Relaxed structures: Pm-3m LaZn(110) on C2/m Zn2V2O7(110)

4 cells of LaZn(110) on 3 of Zn2V2O7(110), with [1-1-1] along [1-12]; the film is strained by +4.1% and −4.6% in the plane and +0.3% along its normal. The learned potential PET-MAD placed the film on the substrate, for up to three pairs of terminations. DFT then relaxed up to 6 Å on each side of the interface, with the rest of the substrate held and the rest of the film rigid, and the same atoms of each slab alone.

The interface (20 La, 84 O, 24 V and 44 Zn atoms), relaxed in r2SCAN+rVV10:
172
Lattice="4.1871 5.263 0 -10.7157 5.263 0 0 0 44.8" pbc="T T F"
O -0.397 2.389 6.574
O -6.145 7.652 6.574
O -1.177 7.651 6.574
O -8.013 5.341 6.706
O -3.045 5.341 6.706
O 1.923 5.341 6.706
Zn -3.969 3.667 7.215
Zn 0.999 3.667 7.215
Zn -4.749 8.93 7.215
V -1.498 1.421 7.429
V -7.246 6.684 7.429
V -2.279 6.684 7.429
O -2.657 2.457 8.182
O -8.405 7.72 8.182
O -3.438 7.72 8.182
O -0.551 0.749 8.745
O -6.299 6.012 8.745
O -1.331 6.012 8.745
O -4.587 3.949 9.068
O 0.381 3.949 9.068
O -5.367 9.212 9.068
V -5.516 5.05 9.954
V -0.548 5.051 9.954
V -6.296 10.313 9.954
Zn -3.144 2.77 10.211
Zn 1.823 2.77 10.211
Zn -3.925 8.033 10.211
O -6.872 4.314 10.788
O -1.905 4.314 10.788
O 3.063 4.314 10.788
O -9.562 6.228 10.757
O -4.594 6.228 10.757
O 0.373 6.228 10.757
O -4.392 3.762 11.615
O 0.576 3.763 11.615
O -5.172 9.025 11.615
O -1.654 1.865 11.754
O -7.402 7.128 11.754
O -2.434 7.128 11.754
Zn -8.09 5.306 12.162
Zn -3.122 5.306 12.162
Zn 1.846 5.306 12.162
V -5.703 3.072 12.521
V -0.735 3.072 12.521
V -6.483 8.335 12.521
O -6.622 4.16 13.45
O -1.654 4.16 13.45
O -7.402 9.423 13.45
O 0.142 2.174 13.737
O -5.606 7.437 13.737
O -0.638 7.437 13.737
O -8.777 5.451 14.023
O -3.81 5.451 14.023
O 1.158 5.451 14.023
V -9.696 6.539 14.952
V -4.728 6.539 14.952
V 0.239 6.539 14.952
Zn -7.309 4.305 15.312
Zn -2.341 4.305 15.312
Zn 2.626 4.305 15.312
O -3.029 2.483 15.719
O 1.939 2.483 15.719
O -3.81 7.746 15.719
O -0.305 0.594 15.875
O -6.053 5.856 15.875
O -1.086 5.856 15.875
O -8.565 5.299 16.629
O -3.597 5.299 16.629
O 1.37 5.299 16.629
O -5.841 3.409 16.785
O -0.873 3.409 16.785
O -6.622 8.672 16.785
Zn -1.561 1.587 17.193
Zn -7.309 6.85 17.193
Zn -2.341 6.85 17.193
V -4.922 4.617 17.553
V 0.045 4.617 17.553
V -5.703 9.88 17.553
O -0.093 0.442 18.482
O -5.841 5.705 18.482
O -0.873 5.705 18.482
O -4.045 3.719 18.768
O 0.923 3.719 18.768
O -4.825 8.982 18.768
O -2.249 1.733 19.054
O -7.997 6.996 19.054
O -3.029 6.996 19.054
V -3.167 2.821 19.983
V 1.801 2.82 19.983
V -3.948 8.084 19.983
Zn -0.78 0.587 20.343
Zn -6.529 5.85 20.343
Zn -1.561 5.85 20.343
O -7.194 4.004 20.762
O -2.216 3.988 20.8
O 2.726 3.993 20.812
O 0.505 2.109 20.919
O -0.243 7.35 20.93
O -5.272 7.379 20.886
O -2.812 6.822 21.681
O -10.043 4.96 21.81
O -7.73 6.73 21.754
O -1.937 1.476 21.863
O -0.086 4.981 21.939
O -5.166 5.039 21.978
Zn -6.526 8.412 22.148
Zn -5.753 3.152 22.208
Zn -0.967 3.22 22.279
V -9.209 6.245 22.491
V -4.241 6.347 22.609
V 0.783 6.237 22.667
O 0.664 2.354 23.402
O -5.062 7.65 23.433
O -4.246 2.251 23.453
O -3.477 5.557 23.961
O -7.478 8.486 23.98
O -8.65 5.433 24.095
O -1.552 3.654 24.204
O 1.342 5.353 24.189
O -2.372 8.388 24.187
V 1.615 3.595 24.252
V -7.291 4.523 24.804
V -2.405 4.885 25.14
O -6.044 5.643 25.071
Zn -6.023 7.714 25.178
Zn -4.806 2.544 25.291
Zn -1.706 2.467 25.723
O 1.234 3.142 25.889
O -1.068 5.815 25.887
La -9.7 6.097 26.422
O -7.816 4.418 26.511
O 3.45 4.825 26.544
O -3.534 5.256 26.674
La 1.349 5.272 26.974
Zn -3.566 3.191 27.419
La -5.752 5.476 27.424
Zn -6.806 8.458 27.602
La -2.026 6.321 27.971
Zn -1.04 2.911 28.184
Zn -4.205 8.719 28.256
Zn 3.78 5.379 29.768
Zn -8.235 5.205 30.16
La 1.331 2.813 30.258
Zn -0.754 5.012 30.419
Zn -3.874 5.32 30.449
La -2.761 2.292 30.502
La -5.91 7.72 30.496
La -1.996 8.146 30.609
Zn -4.383 2.779 33.093
Zn -0.658 2.779 33.093
La -9.741 5.411 33.093
La -6.016 5.411 33.093
La -2.29 5.411 33.093
La 1.436 5.411 33.093
Zn -7.648 8.042 33.093
Zn -3.922 8.042 33.093
La -2.517 2.779 35.657
La 1.209 2.779 35.657
La -5.781 8.042 35.657
La -2.055 8.042 35.657
Zn -7.871 5.416 35.835
Zn -4.145 5.416 35.835
Zn -0.419 5.416 35.835
Zn 3.306 5.416 35.835
Zn -4.378 2.771 38.204
Zn -0.653 2.771 38.204
Zn -7.643 8.034 38.204
Zn -3.917 8.034 38.204
La -9.742 5.4 38.347
La -6.016 5.4 38.347
La -2.291 5.4 38.347
La 1.435 5.4 38.347

The strained slab of Pm-3m LaZn(110) alone (20 La and 20 Zn atoms), relaxed in r2SCAN+rVV10:
40
Lattice="4.1871 5.263 0 -10.7157 5.263 0 0 0 24" pbc="T T F"
La -9.998 5.092 6.649
La -2.545 5.092 6.65
La -6.123 5.357 6.814
La 1.328 5.356 6.812
Zn -4.884 2.476 6.881
Zn -8.149 7.738 6.881
Zn -0.581 2.641 7.047
Zn -3.846 7.904 7.047
Zn -8.258 5.308 9.154
Zn -0.805 5.308 9.154
Zn -4.037 5.489 9.285
Zn 3.415 5.489 9.285
La -2.748 2.588 9.394
La -6.012 7.851 9.395
La 1.131 2.883 9.53
La -2.134 8.145 9.53
Zn -4.511 2.655 12.017
Zn -0.785 2.655 12.017
La -9.869 5.287 12.017
La -6.143 5.287 12.017
La -2.417 5.287 12.017
La 1.308 5.287 12.017
Zn -7.775 7.918 12.017
Zn -4.05 7.918 12.017
La -2.644 2.655 14.581
La 1.081 2.655 14.581
La -5.909 7.918 14.581
La -2.183 7.918 14.581
Zn -7.998 5.293 14.759
Zn -4.273 5.293 14.759
Zn -0.547 5.292 14.759
Zn 3.179 5.293 14.759
Zn -4.506 2.647 17.128
Zn -0.78 2.647 17.128
Zn -7.77 7.91 17.128
Zn -4.044 7.91 17.128
La -9.87 5.276 17.271
La -6.144 5.276 17.271
La -2.418 5.276 17.271
La 1.308 5.276 17.271
